Relaxed structures from a DFT study of the Al vacancy on Al-terminated D022 Al3Hf(101)

They can include metastable forms and reference structures, such as a clean host or a free molecule. Learned potentials proposed many of the starting structures, and made any amorphous part.

A slab (Al71Hf24), relaxed in r2SCAN with the first 40 atoms held:
95
Lattice="7.844 -9.6857 0 7.844 9.6857 0 0 0 25" pbc="T T F"
Al 3.922 -3.691 6.5
Al 7.844 -3.691 6.5
Al 11.766 -3.691 6.5
Al 1.961 1.152 6.5
Al 5.883 1.152 6.5
Al 9.805 1.152 6.5
Al 13.727 1.152 6.5
Al 7.844 5.995 6.5
Hf 7.844 -6.51 7.397
Hf 1.961 -1.667 7.397
Hf 5.883 -1.667 7.397
Hf 9.805 -1.667 7.397
Hf 13.727 -1.667 7.397
Hf 3.922 3.176 7.397
Hf 7.844 3.176 7.397
Hf 11.766 3.176 7.397
Al 7.844 -9.328 8.293
Al 5.883 -4.485 8.293
Al 9.805 -4.485 8.293
Al 3.922 0.358 8.293
Al 7.844 0.358 8.293
Al 11.766 0.358 8.293
Al 5.883 5.201 8.293
Al 9.805 5.201 8.293
Al 3.922 -2.461 9.19
Al 7.844 -2.461 9.19
Al 11.766 -2.461 9.19
Al 1.961 2.382 9.19
Al 5.883 2.382 9.19
Al 9.805 2.382 9.19
Al 13.727 2.382 9.19
Al 7.844 7.225 9.19
Al 7.844 -5.279 10.086
Al 1.961 -0.436 10.086
Al 5.883 -0.436 10.086
Al 9.805 -0.436 10.086
Al 13.727 -0.436 10.086
Al 3.922 4.407 10.086
Al 7.844 4.407 10.086
Al 11.766 4.407 10.086
Hf 7.848 -8.095 11.007
Hf 5.882 -3.257 11.003
Hf 9.808 -3.252 11.012
Hf 3.922 1.591 11.006
Hf 7.84 1.59 11.007
Hf 11.766 1.591 11.017
Hf 5.88 6.433 11.012
Hf 9.806 6.428 11.004
Al 5.891 -6.069 11.912
Al 9.812 -6.061 11.901
Al 3.922 -1.226 11.898
Al 7.842 -1.218 11.904
Al 11.766 -1.209 11.903
Al 5.876 3.625 11.901
Al 9.797 3.617 11.912
Al 7.846 8.468 11.904
Al 3.922 -4.125 12.811
Al 7.841 -4.091 12.802
Al 11.766 -4.083 12.815
Al 1.972 0.768 12.81
Al 5.872 0.769 12.81
Al 9.79 0.766 12.826
Al 13.742 0.766 12.827
Al 7.847 5.595 12.802
Al 7.863 -6.876 13.63
Al 1.965 -2.043 13.62
Al 5.879 -2.043 13.62
Al 9.796 -2.014 13.628
Al 13.736 -2.014 13.628
Al 7.825 2.81 13.63
Al 11.766 2.812 13.638
Al 3.922 2.868 13.692
Hf 3.922 -0.081 14.642
Hf 5.909 -4.867 14.698
Hf 9.798 -4.823 14.666
Hf 0.053 -0.004 14.697
Hf 7.791 -0.004 14.697
Hf 11.766 0.002 14.679
Hf 9.779 4.819 14.698
Hf 5.89 4.863 14.666
Al 3.922 -2.971 15.423
Al 7.863 -2.917 15.434
Al 2.094 2 15.405
Al 5.751 2 15.405
Al 7.825 6.769 15.435
Al 11.766 -2.896 15.456
Al 9.775 1.935 15.455
Al 13.757 1.935 15.455
Al 7.944 -6.325 16.229
Al 1.979 -1.513 16.218
Al 5.865 -1.514 16.218
Al 9.797 -1.4 16.216
Al 13.735 -1.401 16.216
Al 7.744 3.363 16.228
Al 11.766 3.383 16.227
